Crystal record: Y2Ni3P4 (P-4m2)

Y2Ni3P4 was derived from Ca2Ni3P4 (P-4m2; itself a constructed crystal) by replacing Ca by Y.

Method
r2SCAN: meta-GGA DFT (our DFT code), gave the structure
PBEsol: plane-wave DFT (our DFT code), relaxed for itself

Computing times, on virtual CPUs of a shared AMD EPYC server
Method | k-points | One run
r2SCAN (our DFT code) | 9×9×4 | 87 s on 1 CPU
PBEsol (our DFT code) | 9×9×4 | 48 s on 1 CPU
LAK (VASP) | 9×9×4 | not given
OFR2 (VASP) | 9×9×4 | not given
HSE06 (our DFT code) | 9×9×4 | 2 min on 6 CPUs
PBEsol+DMFT (w2dynamics) | 10×10×4 | not given
One run is the wall time to compute the 9-atom cell from scratch, at fixed geometry with those k-points, plus any analysis of its bands, orbitals and charges, which differs between methods. DMFT's k-points and times are for primitive cells, which can have fewer atoms, and one run covers its bands and all the iterations of its loop.

The properties listed below are for a state with no moment on Ni. The formation energy's elemental references include orthorhombic P. The resistivity is only the part that phonons cause in a perfect, ordered crystal, by the Boltzmann equation with harmonic phonons and no thermal expansion. In tests, half of 74 compounds measured 1.1 to 2 times r2SCAN's value, or 1.2 to 2.1 times PBEsol's, in part from their defects. A quarter measured more, carbides often several times as much, and a few about a third less than was computed. The mean over directions is the inverse of the mean conductivity, and is near a polycrystal's value.

Structure
The crystal is tetragonal (P-4m2). Its primitive cell in POSCAR format:
Y2Ni3P4
1.0
3.8518 0 0
0 3.8518 0
0 0 9.1668
P Y Ni
4 2 3
Direct
0 0.5 0.623
0.5 0 0.377
0 0.5 0.8729
0.5 0 0.1271
0 0.5 0.2619
0.5 0 0.7381
0 0 0
0.5 0.5 0
0.5 0.5 0.5

Properties
Property | r2SCAN | PBEsol
Formation energy (eV/atom) | −1.138 | −1.142
Volume per atom (Å³) | 15.11 | 14.77
Resistivity from phonons at 300 K (mean over directions), in μΩ cm | 32.0 | 28.9
Bulk modulus (GPa) | n/a | 148

It has no band gap in r2SCAN. It has none in HSE06 either. Dynamical mean-field theory (PBEsol+DMFT in w2dynamics; U = 8.5 eV and J = 0.93 eV on Ni d; a static U of 2 eV on P p) describes the paramagnet at 600 K. Such results depend on U and J, and some true Mott insulators stay metals. The paramagnet is a Fermi liquid. It has a mass enhancement of 1.1 and no large unscreened d moment.

Stability
At 0 K, r2SCAN finds no imaginary vibration in a supercell of 162 atoms.